Relaxed point defects in Cu2CdSnTe2S2 (C2)

Each is one defect in a periodic cell, named by the atoms that it adds and removes. Nearby atoms may have rearranged, and its site needn't be the most stable one. Unless it was free, the lattice is the bulk crystal's, which may come from another functional.

S in place of one Cu atom (Cd6Cu11S13Sn6Te12, charge +1), loosely relaxed in r2SCAN+rVV10:
48
Lattice="3.8323 -8.7997 5.3075 3.8323 8.7997 5.3075 -5.2314 0 10.5492" pbc="T T T"
S 0.399 1.855 2.105
Cu 1.426 -3.007 3.726
Cu 1.408 3.052 3.783
Te -0.402 -1.388 4.671
Te 1.609 -4.317 5.942
Te 1.685 1.511 5.855
Cu -0.186 -0.001 6.846
S -1.831 1.498 7.339
S 4.597 -1.43 7.357
S 4.616 4.394 7.375
Sn 2.382 -8.61 7.949
Sn 2.552 -2.681 7.938
Sn 2.579 3.117 7.913
S 0.498 -1.405 8.509
S 0.574 4.444 8.468
Cu -1.033 2.921 8.944
Cu -1.078 -2.963 9.016
Cu 5.227 0.012 9.001
Te 3.35 -4.302 10.035
Te 3.442 1.585 10.044
Te -2.943 -1.337 10.075
Cd 1.219 -6.072 10.54
Cd 1.278 -0.102 10.602
Cd 1.258 5.746 10.562
Te 5.562 -1.409 11.126
Te -0.878 1.554 11.104
Te -0.915 -4.38 11.165
Cu 3.737 -2.895 12.179
Cu 3.574 2.995 12.265
S -3.726 0.101 12.388
S 2.018 -1.474 12.644
S 1.927 4.497 12.701
Sn -0.018 -8.595 13.235
Sn 0.028 -2.801 13.216
Sn -0.087 3.114 13.174
S -2.029 -1.67 13.814
S 4.173 1.451 13.822
S -2.095 4.435 13.784
Cu 2.536 -0.049 14.334
Te 0.909 -4.38 15.294
Te 0.728 1.529 15.277
Cd -1.449 -5.787 15.597
Cd -1.406 -0.195 15.768
Cd -1.292 5.733 15.85
Te 2.908 -1.415 16.505
Cu 1.046 2.908 17.441
Cu 1.031 -2.928 17.472
S 1.712 1.439 19.054

S in place of one Sn atom (Cd6Cu12S13Sn5Te12, charge +1, atomic moments summing to 0.8 μB), loosely relaxed in r2SCAN+rVV10:
48
Lattice="3.8323 -8.7997 5.3075 3.8323 8.7997 5.3075 -5.2314 0 10.5492" pbc="T T T"
S 0.867 1.395 2.096
Cu 1.393 -2.939 3.676
Cu 1.401 2.928 3.716
Te -0.366 -1.266 4.503
Cd 3.765 -5.997 5.323
Cd 3.846 -0.182 5.341
Cd 3.761 5.764 5.324
Te 1.593 -4.292 5.906
Te 1.672 1.525 5.892
Cu -0.224 -0.039 6.805
S -1.872 1.49 7.312
S 4.614 -1.431 7.446
S 4.585 4.405 7.359
S 2.884 -8.33 7.899
Sn 2.533 -2.681 7.953
Sn 2.552 3.124 7.951
S 0.458 -1.43 8.484
S 0.489 4.385 8.522
Cu -1.22 -2.902 8.99
Cu -1.224 2.927 8.955
Cu 5.276 -0.062 9.183
Te 3.411 -4.296 10.026
Te -3.087 -1.393 9.986
Te 3.402 1.566 10.057
Cd 1.218 -6.095 10.461
Cd 1.242 5.881 10.47
Cd 1.234 -0.134 10.572
Te -0.926 -4.362 11.126
Te -0.926 1.543 11.142
Te 5.504 -1.344 11.376
Cu 3.667 -2.947 12.219
Cu -2.671 -0.043 12.17
Cu 3.543 3.012 12.285
S 1.907 4.559 12.594
S 1.94 -1.481 12.653
Sn -0.088 -8.562 13.223
Sn -0.078 -2.787 13.206
Sn -0.086 3.202 13.173
S -2.091 -1.497 13.805
S 4.032 1.517 13.818
S -2.158 4.411 13.787
Cu 2.474 0.018 14.28
Te 0.747 -4.368 15.309
Te 0.706 1.578 15.288
Te 2.849 -1.373 16.471
Cu 1.033 -2.932 17.47
Cu 1.053 2.935 17.469
S 1.669 1.468 19.11

Te in place of one Cu atom (Cd6Cu11S12Sn6Te13, charge +3), loosely relaxed in r2SCAN+rVV10:
48
Lattice="3.8323 -8.7997 5.3075 3.8323 8.7997 5.3075 -5.2314 0 10.5492" pbc="T T T"
Cu 1.387 -2.945 3.664
Cu 1.391 2.97 3.781
Te -0.355 -1.252 4.557
Te 1.521 -4.275 5.874
Te 1.677 1.502 5.881
Cu -0.175 -0.022 6.86
S 4.143 -6.737 7.292
S -1.861 1.429 7.325
S 4.599 -1.475 7.448
S 4.608 4.383 7.367
Sn 2.388 -8.447 7.864
Sn 2.56 -2.77 7.931
Sn 2.569 3.112 7.927
S 0.5 -1.485 8.462
S 0.528 4.376 8.557
Cu -1.2 2.952 8.849
Cu -1.083 -3.074 8.9
Cu 5.172 -0.009 9.09
Te -2.905 -1.495 9.921
Te 3.378 -4.297 10.098
Te 3.326 1.531 10.062
Cd 1.293 5.859 10.495
Cd 1.243 -6.039 10.565
Cd 1.231 -0.251 10.554
Te -0.95 -4.407 11.146
Te -0.988 1.521 11.11
Te 5.549 -1.421 11.202
Cu 3.542 2.996 12.214
Cu 3.73 -2.945 12.272
S 2.062 -1.435 12.647
S 1.867 4.461 12.577
Te -3.034 0.277 12.746
Sn 0.138 -2.852 13.132
Sn -0.082 -8.62 13.234
Sn -0.133 3.169 13.244
S 4.2 1.53 13.816
S -2.155 4.436 13.797
S -1.886 -1.771 14.031
Cu 2.596 -0.004 14.314
Te 0.854 -4.35 15.306
Te 0.772 1.54 15.253
Cd -1.542 -5.718 15.463
Cd -1.322 5.739 15.859
Cd -1.319 -0.151 15.963
Te 2.904 -1.404 16.463
Cu 1.054 -2.901 17.493
Cu 1.023 2.878 17.46
S 1.638 1.391 19.05

Te in place of one Cu atom (Cd6Cu11S12Sn6Te13, charge +1), loosely relaxed in r2SCAN+rVV10:
48
Lattice="3.8323 -8.7997 5.3075 3.8323 8.7997 5.3075 -5.2314 0 10.5492" pbc="T T T"
Cu 1.403 -2.958 3.724
Cu 1.384 3.171 3.859
Te -0.364 -1.268 4.573
Cd 3.921 -0.072 5.484
Te 1.557 -4.34 5.898
Te 1.698 1.585 5.909
Cu -0.136 0.004 6.821
S -1.855 1.448 7.27
S 4.209 -6.742 7.4
S 4.616 -1.51 7.442
S 4.601 4.423 7.381
Sn 2.457 -8.436 7.872
Sn 2.548 -2.758 7.927
Sn 2.557 3.16 7.97
S 0.462 -1.514 8.409
S 0.497 4.378 8.594
Cu -1.201 -3.038 8.766
Cu -1.204 2.886 8.867
Cu 5.19 -0.029 9.058
Te -2.912 -1.442 9.782
Te 3.316 1.465 10.001
Te 3.319 -4.204 10.135
Cd 1.175 -0.278 10.503
Cd 1.205 -5.984 10.553
Cd 1.294 5.835 10.564
Te -0.992 -4.335 11.08
Te 5.558 -1.41 11.22
Te -1.107 1.374 11.154
Cu 3.609 2.873 12.148
Cu 3.726 -2.899 12.35
S 1.895 4.322 12.52
S 2.021 -1.399 12.635
Te -2.966 0.212 12.993
Sn -0.09 -8.616 13.127
Sn 0.131 -2.87 13.125
Sn -0.168 3.131 13.17
S 4.235 1.506 13.829
S -2.127 4.483 13.793
S -1.822 -1.842 14.183
Cu 2.559 0.044 14.279
Te 0.772 1.59 15.249
Te 0.86 -4.403 15.274
Cd -1.502 -5.853 15.554
Cd -1.263 5.808 15.857
Te 2.876 -1.407 16.374
Cu 1.057 -2.933 17.431
Cu 1.034 2.94 17.454
S 1.649 1.403 19.004

Te in place of one Cu atom (Cd6Cu11S12Sn6Te13, charge +2, atomic moments summing to 0.7 μB), loosely relaxed in r2SCAN+rVV10:
48
Lattice="3.8323 -8.7997 5.3075 3.8323 8.7997 5.3075 -5.2314 0 10.5492" pbc="T T T"
Cu 1.389 -2.967 3.687
Cu 1.384 3.055 3.817
Te -0.356 -1.272 4.571
Cd 3.928 -0.118 5.462
Te 1.532 -4.308 5.888
Te 1.692 1.539 5.904
Cu -0.161 -0.005 6.84
S 4.175 -6.755 7.339
S -1.856 1.443 7.292
S 4.607 4.403 7.36
S 4.612 -1.495 7.457
Sn 2.422 -8.452 7.873
Sn 2.552 -2.763 7.934
Sn 2.568 3.142 7.939
S 0.479 -1.492 8.437
S 0.517 4.375 8.573
Cu -1.213 2.933 8.846
Cu -1.157 -3.035 8.853
Cu 5.181 -0.006 9.076
Te -2.937 -1.454 9.851
Te 3.318 1.511 10.033
Te 3.352 -4.255 10.12
Cd 1.203 -0.249 10.529
Cd 1.303 5.839 10.519
Cd 1.227 -6.013 10.55
Te -0.961 -4.367 11.107
Te -1.047 1.456 11.133
Te 5.554 -1.414 11.203
Cu 3.56 2.932 12.187
Cu 3.73 -2.922 12.3
S 2.042 -1.421 12.633
S 1.879 4.401 12.556
Te -2.99 0.234 12.891
Sn 0.136 -2.863 13.127
Sn -0.084 -8.611 13.175
Sn -0.147 3.148 13.21
S 4.214 1.51 13.819
S -2.144 4.45 13.794
S -1.858 -1.818 14.123
Cu 2.577 0.009 14.291
Te 0.859 -4.373 15.296
Te 0.775 1.561 15.252
Cd -1.52 -5.784 15.512
Cd -1.297 5.77 15.845
Te 2.898 -1.405 16.419
Cu 1.067 -2.913 17.467
Cu 1.04 2.917 17.453
S 1.644 1.401 19.023

Te in place of one Cd atom (Cd5Cu12S12Sn6Te13, charge +2), loosely relaxed in r2SCAN+rVV10:
48
Lattice="3.8323 -8.7997 5.3075 3.8323 8.7997 5.3075 -5.2314 0 10.5492" pbc="T T T"
S 0.86 1.482 2.454
Sn -1.24 0.157 2.76
Cu 1.433 -2.932 3.765
Cu 1.533 3.132 3.843
Te -0.402 -1.467 4.861
Cd 3.834 -0.108 5.312
Cd 3.836 5.777 5.315
Te 1.82 -4.443 5.8
Te 1.672 1.567 5.925
Cu -0.199 0.074 6.961
S -1.933 1.49 7.345
S 4.59 -1.442 7.376
S 4.478 4.496 7.412
Sn 2.566 -2.741 7.923
Sn 2.483 3.153 8.004
S 0.492 -1.473 8.468
S 0.418 4.448 8.489
Cu 5.197 0.075 8.95
Cu -1.243 -2.845 8.981
Cu -1.294 3.021 8.974
Te 3.398 -4.276 10.042
Te -3.082 -1.309 9.982
Te 3.366 1.538 10.052
Cd 1.221 -5.962 10.584
Cd 1.213 -0.189 10.585
Cd 1.221 5.674 10.59
Te -0.956 -4.274 11.12
Te -0.934 1.548 11.11
Te 5.518 -1.311 11.182
Cu 3.677 -2.85 12.186
Cu -2.769 0.079 12.21
Cu 3.732 3.01 12.184
S 1.948 -1.469 12.698
S 2.031 4.445 12.684
Sn -0.154 -8.637 13.105
Sn -0.128 -2.733 13.236
Sn -0.04 3.148 13.154
S -2.151 -1.436 13.789
S 4.373 1.489 13.82
S -2.027 4.5 13.759
Cu 2.639 0.077 14.203
Te 0.765 1.561 15.231
Te 0.629 -4.422 15.364
Te -1.388 -6.756 15.85
Te 2.848 -1.458 16.308
Cu 0.911 3.125 17.31
Cu 1.021 -2.927 17.408
S 1.565 1.482 18.716

Te in place of one Cd atom (Cd5Cu12S12Sn6Te13, charge +1, atomic moments summing to 0.7 μB), relaxed in r2SCAN+rVV10:
48
Lattice="3.8323 -8.7997 5.3075 3.8323 8.7997 5.3075 -5.2314 0 10.5492" pbc="T T T"
S 0.874 1.464 2.457
Cu 1.442 -2.937 3.76
Cu 1.513 3.122 3.854
Te -0.414 -1.481 4.832
Te 3.779 -6.837 5.346
Te 1.853 -4.439 5.809
Te 1.684 1.572 5.932
Cu -0.196 0.07 6.916
S -1.908 1.509 7.339
S 4.571 -1.461 7.365
S 4.502 4.495 7.399
Sn 2.537 -2.737 7.921
Sn 2.493 3.17 7.991
Sn 2.583 -8.633 8.051
S 0.481 -1.447 8.471
S 0.415 4.431 8.489
Cu -1.246 -2.845 8.977
Cu 5.177 0.033 8.951
Cu -1.325 3.033 8.974
Te 3.387 -4.269 10.04
Te -3.086 -1.297 9.973
Te 3.38 1.554 10.042
Cd 1.218 -5.958 10.58
Cd 1.208 -0.149 10.572
Cd 1.216 5.661 10.591
Te -0.947 -4.261 11.126
Te -0.955 1.565 11.113
Te 5.508 -1.333 11.191
Cu 3.669 -2.859 12.195
Cu -2.75 0.052 12.224
Cu 3.766 3.018 12.182
S 1.963 -1.421 12.671
S 2.038 4.431 12.684
Sn -0.14 -8.602 13.094
Sn -0.078 -2.718 13.231
Sn -0.045 3.159 13.166
S -2.126 -1.457 13.794
S 4.364 1.494 13.822
S -2.049 4.491 13.762
Cu 2.643 0.071 14.252
Te 0.764 1.569 15.239
Te 0.624 -4.376 15.326
Cd -1.395 -0.113 15.856
Cd -1.395 5.784 15.856
Te 2.857 -1.466 16.348
Cu 0.937 3.112 17.324
Cu 1.008 -2.933 17.411
S 1.552 1.455 18.734

Te in place of one Sn atom (Cd6Cu12S12Sn5Te13, charge +1, atomic moments summing to 0.8 μB), relaxed in r2SCAN+rVV10:
48
Lattice="3.8323 -8.7997 5.3075 3.8323 8.7997 5.3075 -5.2314 0 10.5492" pbc="T T T"
S 1.099 1.495 2.009
Cu 1.404 -2.945 3.687
Cu 1.45 2.96 3.671
Te -0.405 -1.353 4.611
Cd 3.791 -0.173 5.338
Cd 3.835 5.793 5.351
Te 1.639 -4.336 5.881
Te 1.651 1.548 5.876
Cu -0.204 -0.028 6.831
S -1.865 1.485 7.321
S 4.586 -1.454 7.405
S 4.578 4.406 7.374
Te 2.535 -8.194 7.938
Sn 2.525 -2.717 7.945
Sn 2.525 3.143 7.944
S 0.465 -1.454 8.487
S 0.476 4.409 8.518
Cu -1.219 2.935 8.949
Cu -1.218 -2.92 8.973
Cu 5.254 -0.024 9.059
Te 3.403 -4.335 10.015
Te -3.042 -1.383 9.966
Te 3.399 1.546 10.018
Cd 1.175 -6.028 10.549
Cd 1.216 5.798 10.543
Cd 1.26 -0.175 10.558
Te -0.968 -4.339 11.143
Te -0.841 1.573 11.117
Te 5.461 -1.352 11.276
Cu -2.554 -0.036 12.132
Cu 3.648 -2.945 12.204
Cu 3.592 2.954 12.226
S 1.944 4.479 12.626
S 1.934 -1.484 12.651
Sn -0.089 -8.561 13.222
Sn -0.087 -2.78 13.217
Sn -0.091 3.202 13.215
S -2.108 -1.491 13.796
S -2.125 4.474 13.815
S 3.958 1.49 13.884
Cu 2.379 -0.033 14.319
Te 0.787 -4.34 15.295
Te 0.659 1.574 15.32
Cd -1.359 -6.023 15.894
Te 2.859 -1.382 16.481
Cu 1.034 -2.927 17.468
Cu 1.041 2.931 17.491
S 1.686 1.485 19.121

Cu in place of one S atom (Cd6Cu13S11Sn6Te12, charge +1), relaxed in r2SCAN+rVV10:
48
Lattice="3.8323 -8.7997 5.3075 3.8323 8.7997 5.3075 -5.2314 0 10.5492" pbc="T T T"
Cu 1.29 -2.97 3.69
Cu 1.559 3.235 4.03
Te -0.45 -1.289 4.552
Cd 3.733 -6.089 5.433
Cd 3.728 5.759 5.38
Te 1.6 -4.332 5.872
Te 1.62 1.49 5.852
Cu -0.279 -0.033 6.817
S 4.545 -1.419 7.394
S -1.904 1.484 7.37
S 4.543 4.361 7.371
Sn 2.88 -8.271 7.734
Sn 2.494 -2.695 7.916
Sn 2.474 3.122 7.941
S 0.42 -1.442 8.471
S 0.434 4.417 8.535
Cu -1.195 -2.984 8.935
Cu -1.278 2.992 8.955
Cu 5.171 -0.027 9.083
Te -3.094 -1.484 9.916
Te 3.319 -4.26 10.048
Te 3.268 1.498 10.025
Cd 1.258 5.805 10.547
Cd 1.196 -6.05 10.555
Cd 1.073 -0.167 10.6
Te -0.973 -4.363 11.138
Te -1.152 1.61 11.23
Te 5.486 -1.325 11.299
Cu -2.389 -0.394 12.067
Cu 3.636 2.893 12.205
Cu 3.62 -2.892 12.26
Cu -3.77 1.622 12.547
S 1.956 4.405 12.601
S 1.918 -1.433 12.674
Sn -0.145 -8.557 13.234
Sn -0.087 -2.792 13.218
Sn -0.09 3.204 13.276
S -2.129 4.548 13.721
S 4.45 1.46 13.76
S -2.149 -1.589 13.887
Cu 2.712 0.049 14.207
Te 0.678 -4.381 15.33
Te 0.81 1.519 15.262
Cd -1.377 -0.121 15.858
Te 2.887 -1.348 16.419
Cu 1.002 -2.831 17.372
Cu 1.019 2.897 17.478
S 1.618 1.465 19.143

Cu in place of one S atom (Cd6Cu13S11Sn6Te12, charge -1), loosely relaxed in r2SCAN+rVV10:
48
Lattice="3.8323 -8.7997 5.3075 3.8323 8.7997 5.3075 -5.2314 0 10.5492" pbc="T T T"
Cu 1.189 1.462 2.556
Cu 1.336 -2.942 3.755
Cu 1.716 3.57 4.013
Te -0.641 -1.519 4.561
Te 1.496 1.319 5.083
Cd 3.862 5.746 5.552
Cd 3.81 -6.326 5.728
Te 1.696 -4.366 5.882
Cu -0.29 -0.022 6.64
S 4.533 -1.352 7.397
S -1.892 1.461 7.356
S 4.651 4.349 7.474
Sn 2.365 3.067 7.645
Sn 2.722 -8.454 7.751
Sn 2.481 -2.66 7.88
S 0.453 -1.32 8.4
S 0.265 4.388 8.536
Cu -1.156 -2.852 8.947
Cu -1.377 2.933 9.008
Cu 5.18 0.069 9.092
Te 3.313 -4.23 10.015
Te -3.061 -1.401 9.985
Te 3.269 1.596 9.981
Cd 1.251 -6.102 10.525
Cd 1.131 5.581 10.543
Cd 1.183 -0.113 10.585
Te -0.88 -4.346 11.088
Te 5.464 -1.427 11.211
Te -1.016 1.613 11.244
Cu -2.404 -0.235 12.14
Cu 3.658 2.942 12.189
Cu 3.59 -2.898 12.257
S 1.896 -1.442 12.672
S 1.981 4.435 12.677
Sn -0.146 -8.571 13.24
Sn -0.075 -2.851 13.259
Sn -0.069 3.22 13.314
S 4.381 1.444 13.741
S -1.935 4.79 13.719
S -2.107 -1.598 13.846
Cu 2.654 0.037 14.211
Te 0.817 1.537 15.317
Te 0.581 -4.453 15.4
Cd -1.372 -0.117 15.826
Te 2.901 -1.335 16.4
Cu 0.972 -2.766 17.309
Cu 1.115 2.93 17.509
S 1.68 1.509 19.203

Cu in place of one S atom (Cd6Cu13S11Sn6Te12, charge -3), loosely relaxed in r2SCAN+rVV10:
48
Lattice="3.8323 -8.7997 5.3075 3.8323 8.7997 5.3075 -5.2314 0 10.5492" pbc="T T T"
Cu 1.259 1.007 2.886
S 2.191 -0.984 3.269
Cu 1.058 -2.925 3.748
Cu 1.553 3.248 3.737
Te -0.872 -1.591 4.804
Cd 3.926 5.832 5.459
Te 1.594 1.517 5.719
Te 1.917 -4.45 5.797
Cd 4.465 -5.926 6.551
Cu -0.26 -0.064 6.773
S 4.518 -1.471 7.337
S -1.915 1.447 7.274
S 4.577 4.354 7.406
Sn 2.618 -8.481 7.948
Sn 2.454 -2.748 7.879
Sn 2.47 3.097 7.863
S 0.456 -1.436 8.472
S 0.412 4.351 8.471
Cu 5.281 -0.002 8.931
Cu -1.303 2.929 8.852
Cu -1.15 -3.025 8.975
Te -2.995 -1.404 9.838
Te 3.413 1.53 9.937
Te 3.321 -4.335 9.981
Cd 1.098 -6.001 10.529
Cd 1.356 -0.233 10.587
Cd 0.918 5.537 10.686
Te -0.781 1.576 11.054
Te 5.543 -1.394 11.165
Te -0.9 -4.216 11.282
Cu -2.229 -0.209 11.948
Cu 3.779 2.95 12.119
Cu 3.769 -2.986 12.15
S 2.127 -1.508 12.602
S 2.006 4.32 12.668
Sn -0.207 -8.516 13.198
Sn -0.08 3.115 13.277
Sn -0.182 -2.3 13.389
S 4.229 1.459 13.794
S -1.976 4.625 13.823
Cu 2.572 -0.021 14.253
Te 0.716 -4.395 15.188
Te 0.709 1.493 15.344
Cd -1.451 -0.289 15.708
Te 2.735 -1.388 16.462
Cu 0.939 -3.009 17.385
Cu 1.124 2.931 17.534
S 1.693 1.558 19.241

Cu in place of one S atom (Cd6Cu13S11Sn6Te12, charge -2, atomic moments summing to 0.7 μB), loosely relaxed in r2SCAN+rVV10:
48
Lattice="3.8323 -8.7997 5.3075 3.8323 8.7997 5.3075 -5.2314 0 10.5492" pbc="T T T"
Cu 1.249 0.993 2.845
S 2.18 -0.988 3.271
Cu 1.051 -2.931 3.749
Cu 1.524 3.239 3.738
Te -0.851 -1.563 4.811
Cd 3.91 5.809 5.424
Te 1.616 1.513 5.723
Te 1.882 -4.424 5.801
Cd 4.387 -5.927 6.505
Cu -0.25 -0.038 6.79
S 4.534 -1.47 7.341
S -1.916 1.455 7.281
S 4.567 4.351 7.395
Sn 2.629 -8.519 7.944
Sn 2.456 -2.716 7.877
Sn 2.472 3.097 7.866
S 0.449 -1.429 8.477
S 0.421 4.357 8.474
Cu 5.292 0.004 8.94
Cu -1.293 2.934 8.856
Cu -1.152 -3.017 8.976
Te -3.006 -1.415 9.846
Te 3.403 1.522 9.941
Te 3.322 -4.317 9.974
Cd 1.104 -5.989 10.549
Cd 1.332 -0.233 10.608
Cd 0.921 5.548 10.695
Te -0.815 1.593 11.064
Te 5.533 -1.384 11.174
Te -0.908 -4.224 11.276
Cu -2.203 -0.228 11.957
Cu 3.775 2.943 12.124
Cu 3.754 -2.986 12.151
S 2.122 -1.507 12.629
S 2.006 4.323 12.667
Sn -0.2 -8.512 13.214
Sn -0.064 3.102 13.278
Sn -0.201 -2.328 13.368
S 4.295 1.461 13.789
S -1.992 4.584 13.789
Cu 2.62 -0.012 14.252
Te 0.708 -4.406 15.189
Te 0.744 1.488 15.343
Cd -1.428 -0.294 15.703
Te 2.751 -1.376 16.478
Cu 0.944 -3.007 17.366
Cu 1.122 2.929 17.537
S 1.703 1.564 19.25

Cu in place of one Te atom (Cd6Cu13S12Sn6Te11, charge +1), loosely relaxed in r2SCAN+rVV10:
48
Lattice="3.8323 -8.7997 5.3075 3.8323 8.7997 5.3075 -5.2314 0 10.5492" pbc="T T T"
S 0.611 1.433 2
Cu 1.408 2.858 3.542
Cu 1.409 -2.892 3.71
Te -0.462 -1.419 4.719
Cd 3.748 -5.96 5.254
Cd 3.685 -0.146 5.35
Te 1.489 1.71 5.825
Te 1.691 -4.252 5.978
Cu -0.144 -0.064 6.941
S -1.814 1.483 7.314
S 4.479 -1.487 7.401
S 4.651 4.447 7.373
Sn 2.571 3.213 7.928
Sn 2.673 -3.004 8.306
S 0.592 -1.55 8.525
S 0.447 4.423 8.454
Cu 5.208 0.041 8.903
Cu -1.188 -2.916 8.971
Cu -1.233 2.939 8.968
Te -3.049 -1.374 9.953
Te 3.384 1.578 9.986
Cu 3.806 -4.338 10.23
Cd 1.552 -5.849 10.517
Cd 1.188 -0.091 10.507
Cd 1.194 5.705 10.601
Te -0.806 -4.378 11.097
Te 5.442 -1.445 11.064
Te -0.989 1.558 11.145
Cu -2.849 0.052 12.139
Cu 3.672 2.985 12.196
Cu 3.66 -2.794 12.331
S 1.927 -1.381 12.626
S 1.934 4.406 12.679
Sn -0.076 -8.561 13.174
Sn -0.107 -2.696 13.217
Sn -0.143 3.153 13.221
Sn 6.25 0.119 13.252
S -2.163 -1.418 13.75
S -2.253 4.448 13.772
S 4.329 1.548 13.857
Cu 2.615 0.062 14.291
Te 0.755 -4.326 15.278
Te 0.686 1.505 15.283
Cd -1.367 5.736 15.843
Te 2.869 -1.387 16.44
Cu 0.992 -2.868 17.439
Cu 1.082 2.943 17.392
S 1.69 1.483 19.047

Cu in place of one Te atom (Cd6Cu13S12Sn6Te11, charge -1), loosely relaxed in r2SCAN+rVV10:
48
Lattice="3.8323 -8.7997 5.3075 3.8323 8.7997 5.3075 -5.2314 0 10.5492" pbc="T T T"
S 0.621 1.299 1.953
S 2.025 4.674 3.41
Cu 1.155 2.643 3.606
Cu 1.401 -2.92 3.668
Te -0.459 -1.427 4.718
Te 1.793 -4.246 5.941
Te 1.516 1.591 5.872
Cu -0.22 -0.02 6.948
S 4.367 -1.308 7.317
S -1.814 1.585 7.293
S 4.671 4.455 7.279
Sn 2.609 3.213 7.879
Sn 2.573 -2.844 8.242
S 0.501 4.418 8.482
S 0.53 -1.416 8.573
Cu 5.216 0.044 8.918
Cu -1.126 -2.949 9.026
Cu -1.171 2.914 9.037
Te -3.039 -1.376 9.916
Cu 4.006 -3.977 10.011
Te 3.425 1.582 9.985
Cd 1.869 -5.535 10.441
Cd 1.14 0.044 10.593
Cd 1.26 5.626 10.699
Te 5.513 -1.584 11.002
Te -0.731 -4.423 11.133
Te -0.924 1.761 11.358
Cu -2.746 0.03 12.067
Cu 3.883 2.867 12.21
Cu 3.668 -2.818 12.331
S 1.971 -1.362 12.632
S 2.211 4.353 12.665
Sn -0.029 -8.546 13.127
Sn -0.076 -2.681 13.212
Sn 6.233 0.039 13.188
Sn -0.053 3.58 13.463
S -2.155 -1.428 13.724
S 4.449 1.538 13.95
Cu 2.724 0.036 14.325
Te 0.815 1.522 15.238
Te 0.812 -4.297 15.276
Cd -1.262 5.474 15.487
Cd -1.381 -5.99 15.824
Cd -1.462 -0.015 15.753
Te 2.861 -1.5 16.493
Cu 0.792 -2.826 17.403
Cu 1.106 2.923 17.394
S 1.724 1.471 19.065

Cu in place of one Te atom (Cd6Cu13S12Sn6Te11, charge -3), loosely relaxed in r2SCAN+rVV10:
48
Lattice="3.8323 -8.7997 5.3075 3.8323 8.7997 5.3075 -5.2314 0 10.5492" pbc="T T T"
S 0.619 1.341 1.95
S 2.089 4.665 3.396
Cu 1.393 -2.926 3.638
Cu 1.194 2.665 3.624
Te -0.453 -1.377 4.658
Te 1.775 -4.251 5.854
Te 1.552 1.564 5.863
Cu -0.237 -0.004 6.909
S 4.431 -1.247 7.198
S 4.654 4.404 7.282
S -1.858 1.533 7.356
Sn 2.564 3.177 7.892
Sn 2.639 -2.821 8.179
S 0.494 -1.429 8.49
S 0.538 4.426 8.608
Cu 5.199 0.001 8.937
Cu -1.128 -2.977 9.004
Cu -1.162 2.914 9.048
Te -3.048 -1.437 9.939
Cu 4.111 -3.903 10.002
Te 3.399 1.54 9.971
Cd 1.134 -0.071 10.536
Cd 1.324 5.674 10.731
Cd 2.146 -5.099 11.073
Te -0.749 -4.44 11.135
Te 5.427 -1.598 11.058
Te -0.885 1.7 11.332
Cu -2.759 0.056 12.062
Cu 3.532 -3.051 12.228
Cu 3.88 2.842 12.17
S 1.96 -1.426 12.633
S 2.236 4.339 12.65
Sn -0.041 -8.584 13.156
Sn -0.116 -2.7 13.184
Sn 6.168 0.111 13.172
Sn -0.082 3.612 13.406
S -2.175 -1.425 13.7
S 4.375 1.546 13.936
Cu 2.713 0.016 14.259
Te 0.816 1.543 15.182
Te 0.802 -4.298 15.27
Cd -1.352 5.528 15.602
Cd -1.439 0.032 15.699
Cd -1.402 -5.971 15.813
Te 2.888 -1.485 16.472
Cu 0.791 -2.826 17.403
Cu 1.106 2.871 17.392
S 1.723 1.439 19.08

Cu in place of one Te atom (Cd6Cu13S12Sn6Te11, charge -2, atomic moments summing to 0.7 μB), loosely relaxed in r2SCAN+rVV10:
48
Lattice="3.8323 -8.7997 5.3075 3.8323 8.7997 5.3075 -5.2314 0 10.5492" pbc="T T T"
S 0.605 1.321 1.946
S 2.09 4.676 3.399
Cu 1.195 2.665 3.595
Cu 1.396 -2.929 3.656
Te -0.459 -1.398 4.674
Te 1.787 -4.259 5.897
Te 1.531 1.594 5.852
Cu -0.191 -0.03 6.922
S 4.406 -1.268 7.23
S -1.815 1.52 7.347
S 4.669 4.412 7.291
Sn 2.585 3.177 7.889
Sn 2.638 -2.832 8.166
S 0.542 -1.448 8.524
S 0.524 4.416 8.555
Cu 5.207 0.021 8.915
Cu -1.117 -2.976 8.996
Cu -1.16 2.9 9.054
Te -3.032 -1.425 9.93
Cu 4.094 -3.922 9.985
Te 3.41 1.552 9.968
Cd 1.14 -0.035 10.563
Cd 1.296 5.667 10.711
Cd 2.091 -5.129 11.039
Te -0.743 -4.444 11.129
Te 5.442 -1.568 11.05
Te -0.888 1.704 11.34
Cu -2.759 0.053 12.065
Cu 3.535 -3.015 12.227
Cu 3.878 2.842 12.182
S 1.941 -1.427 12.628
S 2.234 4.346 12.634
Sn -0.035 -8.58 13.139
Sn -0.126 -2.706 13.203
Sn 6.169 0.101 13.203
Sn -0.082 3.619 13.406
S -2.177 -1.426 13.709
S 4.373 1.534 13.938
Cu 2.682 0.032 14.247
Te 0.79 1.536 15.195
Te 0.801 -4.306 15.272
Cd -1.338 5.553 15.608
Cd -1.454 0.025 15.709
Cd -1.392 -5.978 15.813
Te 2.867 -1.476 16.458
Cu 0.802 -2.815 17.404
Cu 1.107 2.871 17.389
S 1.731 1.446 19.076
